Relaxed structures from a DFT study of these cases:
- In in place of one Mo atom in the top plane of the stepped Mo(321) surface
- In in place of one Mo atom 0.7 Å below the stepped Mo(321) surface
- In in place of one Mo atom 2.3 Å below the stepped Mo(321) surface
- In in place of one Mo atom 4.0 Å below the stepped Mo(321) surface

They can include metastable forms, forms that only their symmetry keeps from distorting, and reference structures, such as a clean host or a free molecule. Many lattices were held, and may come from another functional. Learned potentials proposed many of the starting structures, and made any amorphous part.

A slab (1 In and 38 Mo atoms), relaxed in rev-vdW-DF2 with the first 12 atoms held:
39
Lattice="8.1806 0 0 -3.6358 6.802 0 0 0 23.6" pbc="T T F"
Mo 0.909 1.943 5.5
Mo 3.636 1.943 5.5
Mo 6.363 1.943 5.5
Mo 0 4.373 6.341
Mo 2.727 4.373 6.341
Mo 5.454 4.373 6.341
Mo 0 0 7.183
Mo 2.727 0 7.183
Mo 5.454 0 7.183
Mo -0.909 2.429 8.025
Mo 1.818 2.429 8.025
Mo 4.545 2.429 8.025
Mo -1.85 4.843 8.814
Mo 0.874 4.845 8.81
Mo 3.609 4.839 8.806
Mo 0.878 0.466 9.677
Mo 3.609 0.468 9.686
Mo 6.331 0.468 9.689
Mo -0.012 2.907 10.515
Mo 2.713 2.909 10.527
Mo 5.45 2.91 10.536
Mo -0.908 5.342 11.384
Mo 1.823 5.343 11.366
Mo 4.548 5.344 11.379
Mo 1.817 0.959 12.22
Mo 4.547 0.961 12.222
Mo 7.287 0.952 12.238
Mo 3.621 3.397 13.025
Mo 6.345 3.373 13.027
Mo 0.871 3.397 13.074
Mo -2.754 5.776 13.936
Mo 2.695 5.832 13.901
Mo 0.01 5.865 13.891
Mo -0.023 1.394 14.618
Mo 2.665 1.429 14.62
Mo 5.399 1.488 14.646
Mo 1.81 3.813 15.35
Mo 4.376 3.857 15.363
In -1.012 3.937 15.877

A slab (1 In and 38 Mo atoms), relaxed in rev-vdW-DF2 with the first 12 atoms held:
39
Lattice="8.1806 0 0 -3.6358 6.802 0 0 0 23.6" pbc="T T F"
Mo 0.909 1.943 5.5
Mo 3.636 1.943 5.5
Mo 6.363 1.943 5.5
Mo 0 4.373 6.341
Mo 2.727 4.373 6.341
Mo 5.454 4.373 6.341
Mo 0 0 7.183
Mo 2.727 0 7.183
Mo 5.454 0 7.183
Mo -0.909 2.429 8.025
Mo 1.818 2.429 8.025
Mo 4.545 2.429 8.025
Mo -1.85 4.847 8.803
Mo 0.879 4.85 8.812
Mo 3.598 4.852 8.814
Mo 0.885 0.465 9.675
Mo 3.611 0.467 9.688
Mo 6.344 0.477 9.69
Mo -0.018 2.913 10.518
Mo 2.709 2.915 10.511
Mo 5.437 2.916 10.518
Mo -0.902 5.34 11.368
Mo 1.818 5.334 11.394
Mo 4.552 5.338 11.365
Mo 7.279 0.947 12.211
Mo 1.807 0.978 12.232
Mo 4.549 0.977 12.21
Mo 3.631 3.418 13.035
Mo -1.794 3.368 13.051
Mo 0.908 3.382 13.068
Mo -2.72 5.798 13.882
Mo -0.033 5.836 13.913
Mo 2.701 5.867 13.932
Mo 2.707 1.407 14.619
Mo 5.33 1.482 14.618
In -0.085 1.221 15.336
Mo 1.743 3.761 15.36
Mo -1.011 3.95 15.372
Mo 4.456 3.887 15.36

A slab (1 In and 38 Mo atoms), relaxed in rev-vdW-DF2 with the first 12 atoms held:
39
Lattice="8.1806 0 0 -3.6358 6.802 0 0 0 23.6" pbc="T T F"
Mo 0.909 1.943 5.5
Mo 3.636 1.943 5.5
Mo 6.363 1.943 5.5
Mo 0 4.373 6.341
Mo 2.727 4.373 6.341
Mo 5.454 4.373 6.341
Mo 0 0 7.183
Mo 2.727 0 7.183
Mo 5.454 0 7.183
Mo -0.909 2.429 8.025
Mo 1.818 2.429 8.025
Mo 4.545 2.429 8.025
Mo -1.851 4.849 8.81
Mo 0.878 4.847 8.802
Mo 3.601 4.85 8.809
Mo 0.881 0.47 9.674
Mo 3.606 0.462 9.674
Mo 6.34 0.456 9.686
Mo -0.007 2.907 10.541
Mo 2.714 2.905 10.517
Mo 5.415 2.891 10.468
Mo -0.868 5.409 11.339
Mo 1.83 5.346 11.381
Mo 4.556 5.339 11.403
Mo 1.849 0.949 12.246
Mo 7.312 0.916 12.214
Mo 4.573 0.98 12.257
In -1.806 3.417 13.057
Mo 0.98 3.391 13.054
Mo 3.593 3.397 13.072
Mo -0.017 5.757 13.987
Mo 2.701 5.828 13.967
Mo -2.786 5.874 13.993
Mo -0.082 1.499 14.635
Mo 2.654 1.398 14.684
Mo 5.315 1.367 14.692
Mo 4.493 3.843 15.366
Mo 1.784 3.82 15.469
Mo -0.707 3.929 15.574

A slab (1 In and 38 Mo atoms), relaxed in rev-vdW-DF2 with the first 12 atoms held:
39
Lattice="8.1806 0 0 -3.6358 6.802 0 0 0 23.6" pbc="T T F"
Mo 0.909 1.943 5.5
Mo 3.636 1.943 5.5
Mo 6.363 1.943 5.5
Mo 0 4.373 6.341
Mo 2.727 4.373 6.341
Mo 5.454 4.373 6.341
Mo 0 0 7.183
Mo 2.727 0 7.183
Mo 5.454 0 7.183
Mo -0.909 2.429 8.025
Mo 1.818 2.429 8.025
Mo 4.545 2.429 8.025
Mo -1.856 4.849 8.828
Mo 0.865 4.843 8.808
Mo 3.581 4.826 8.766
Mo 6.341 0.45 9.703
Mo 0.914 0.528 9.659
Mo 3.609 0.475 9.678
Mo 5.459 2.844 10.509
Mo -0.011 2.901 10.532
Mo 2.724 2.926 10.552
Mo -0.843 5.342 11.405
Mo 1.744 5.341 11.397
In 4.541 5.334 11.386
Mo 1.812 0.944 12.25
Mo 4.546 0.961 12.262
Mo 7.257 1.024 12.287
Mo 3.608 3.332 13.125
Mo 0.903 3.395 13.099
Mo 6.357 3.405 13.082
Mo 2.697 5.817 13.928
Mo -2.73 5.849 14.026
Mo -0.033 5.819 13.985
Mo 2.66 1.433 14.692
Mo 5.366 1.419 14.699
Mo -0.072 1.457 14.678
Mo -0.982 3.848 15.42
Mo 4.52 3.829 15.429
Mo 1.782 3.866 15.411
